Relaxed structures: Amm2 KNbO3(010) on I-42d CuInSe2(110)

2 cells of KNbO3(010) on 1 of CuInSe2(110), with [101] along [1-11]; the film is strained by +3.2% and +1.8% in the plane and −1.3% along its normal. The learned potential PET-MAD placed the film on the substrate, for up to three pairs of terminations. DFT then relaxed up to 6 Å on each side of the interface, with the rest of the substrate held and the rest of the film rigid, and the same atoms of each slab alone.

The interface (11 Cu, 11 In, 14 K, 14 Nb, 42 O and 22 Se atoms), relaxed in r2SCAN+rVV10:
114
Lattice="7.1032 0 0 -2.3901 6.689 0 0 0 56" pbc="T T F"
Se 2.552 0.927 7.347
Se 4.715 4.078 7.514
Cu 2.667 3.074 8.235
In -1.908 6.515 8.218
Cu 3.309 0.126 9.456
Se 1.193 4.343 9.559
In 5.916 3.265 9.661
Se 5.732 0.689 9.791
Se 2.285 0.762 11.56
In 2.359 3.377 11.683
Cu 4.705 6.684 11.667
Se 4.801 4.273 11.817
Se 5.988 0.937 13.608
In 3.552 0 13.731
Cu -1.195 3.345 13.731
Se 1.099 4.08 13.855
Se 4.65 4.08 15.653
In 0 0 15.777
Cu 2.357 3.345 15.777
Se 2.436 0.937 15.9
Se 1.241 4.282 17.699
Cu 3.552 0 17.823
In -1.195 3.345 17.823
Se 5.845 0.735 17.946
Se 2.294 0.735 19.745
Cu 0 0 19.868
In 2.357 3.345 19.868
Se 4.793 4.282 19.992
Se 5.988 0.937 21.79
In 3.552 0 21.914
Cu -1.195 3.345 21.914
Se 1.099 4.08 22.038
Se 4.643 4.067 23.823
Cu 2.361 3.343 23.947
In 4.709 6.673 23.959
Se 2.422 0.953 24.092
Se 1.172 4.372 25.775
In -1.169 3.28 25.958
Cu 3.453 0.064 26.09
Se 5.826 0.699 26.14
Cu -1.9 6.57 27.486
In 2.175 3.501 27.968
Se 4.768 4.277 28.031
Se 2.49 0.881 28.158
O 0.346 2.802 29.231
O 2.272 5.284 29.276
K 4.825 1.765 30.226
K -0.121 5.167 30.372
O 6.97 0.026 30.52
Nb 1.114 1.913 30.616
Nb 3.44 5.204 30.684
O 2.531 3.142 30.771
O 4.814 4.163 31.825
O 2.369 0.68 31.886
O -0.009 2.485 32.005
O 2.344 5.824 32.035
Nb 3.456 0.226 33.334
O 4.639 1.674 33.315
Nb -1.267 3.559 33.33
K 7.048 0.131 33.366
K 2.294 3.457 33.404
O -0.073 4.982 33.376
O 2.309 0.85 34.717
O 4.668 4.186 34.686
O -0.062 2.514 34.766
O 2.309 5.867 34.772
K 4.665 1.781 36.141
Nb 1.084 1.903 36.142
O 2.299 3.317 36.14
K -0.082 5.126 36.141
Nb 3.441 5.248 36.142
O 4.655 6.662 36.14
O 2.347 0.816 37.546
O -0.026 2.483 37.547
O 4.704 4.161 37.546
O 2.331 5.827 37.547
K 7.038 0.109 38.946
Nb 3.458 0.231 38.947
O 4.672 1.645 38.945
K 2.291 3.453 38.946
Nb 5.814 3.575 38.947
O -0.075 4.989 38.945
O 2.348 0.811 40.351
O -0.026 2.488 40.35
O 4.704 4.155 40.351
O 2.33 5.833 40.35
O 2.299 3.317 41.749
O 4.655 6.662 41.749
K 4.665 1.781 41.751
Nb 1.084 1.903 41.751
K -0.082 5.126 41.751
Nb 3.441 5.248 41.751
O 2.347 0.816 43.155
O -0.026 2.483 43.156
O 4.704 4.161 43.155
O 2.331 5.827 43.156
K 7.065 0.089 44.502
O 4.662 1.646 44.54
K 2.318 3.434 44.502
O -0.085 4.99 44.54
Nb 3.476 0.216 44.562
Nb -1.27 3.561 44.562
O 0.022 2.466 45.825
O 2.379 5.811 45.825
O 2.49 0.686 46.092
O 4.846 4.03 46.092
Nb 1.058 1.861 47.219
Nb 3.415 5.205 47.219
O 2.436 3.223 47.276
O -2.31 6.567 47.276
K 4.743 1.697 47.672
K -0.004 5.042 47.672
O 0.111 2.373 48.617
O 2.468 5.717 48.617

The strained slab of Amm2 KNbO3(010) alone (14 K, 14 Nb and 42 O atoms), relaxed in r2SCAN+rVV10:
70
Lattice="7.1032 0 0 -2.3901 6.689 0 0 0 33.6" pbc="T T F"
O 0.108 2.378 7.133
O 2.465 5.722 7.132
K 4.732 1.714 8.049
K -0.015 5.058 8.045
Nb 1.036 1.886 8.549
O 2.408 3.254 8.496
Nb 3.393 5.231 8.549
O -2.338 6.599 8.495
O 2.491 0.696 9.595
O 4.848 4.041 9.595
O 0.004 2.496 9.944
O 2.361 5.841 9.943
Nb 3.432 0.253 11.167
O 4.619 1.691 11.196
Nb 5.788 3.597 11.167
O -0.127 5.036 11.196
K 7.006 0.142 11.252
K 2.258 3.487 11.252
O 2.245 0.896 12.507
O 4.602 4.24 12.507
O -0.111 2.561 12.631
O 2.246 5.906 12.631
O 6.999 0.007 13.987
K 4.618 1.815 13.988
Nb 1.038 1.938 13.988
O 2.252 3.351 13.987
K -0.129 5.16 13.988
Nb 3.394 5.282 13.988
O 2.3 0.851 15.392
O -0.072 2.517 15.393
O 4.657 4.195 15.392
O 2.284 5.862 15.393
K 6.991 0.143 16.793
Nb 3.411 0.265 16.793
O 4.625 1.679 16.791
K 2.245 3.488 16.793
Nb 5.767 3.61 16.793
O -0.121 5.024 16.791
O 2.301 0.845 18.198
O -0.073 2.523 18.197
O 4.658 4.19 18.198
O 2.284 5.867 18.197
O 6.999 0.007 19.596
K 4.618 1.815 19.597
Nb 1.038 1.938 19.598
O 2.252 3.351 19.596
K -0.129 5.16 19.597
Nb 3.394 5.282 19.598
O 2.3 0.851 21.002
O -0.072 2.517 21.003
O 4.657 4.195 21.002
O 2.284 5.862 21.003
K 7.018 0.123 22.349
K 2.272 3.468 22.349
Nb 3.43 0.251 22.408
O 4.615 1.68 22.386
Nb 5.786 3.595 22.408
O -0.132 5.025 22.386
O -0.025 2.501 23.671
O 2.332 5.845 23.671
O 2.443 0.72 23.939
O 4.8 4.064 23.939
Nb 1.011 1.895 25.066
O 2.389 3.257 25.123
Nb 3.368 5.239 25.066
O -2.357 6.601 25.123
K 4.696 1.732 25.518
K -0.051 5.076 25.518
O 0.065 2.407 26.463
O 2.421 5.752 26.463
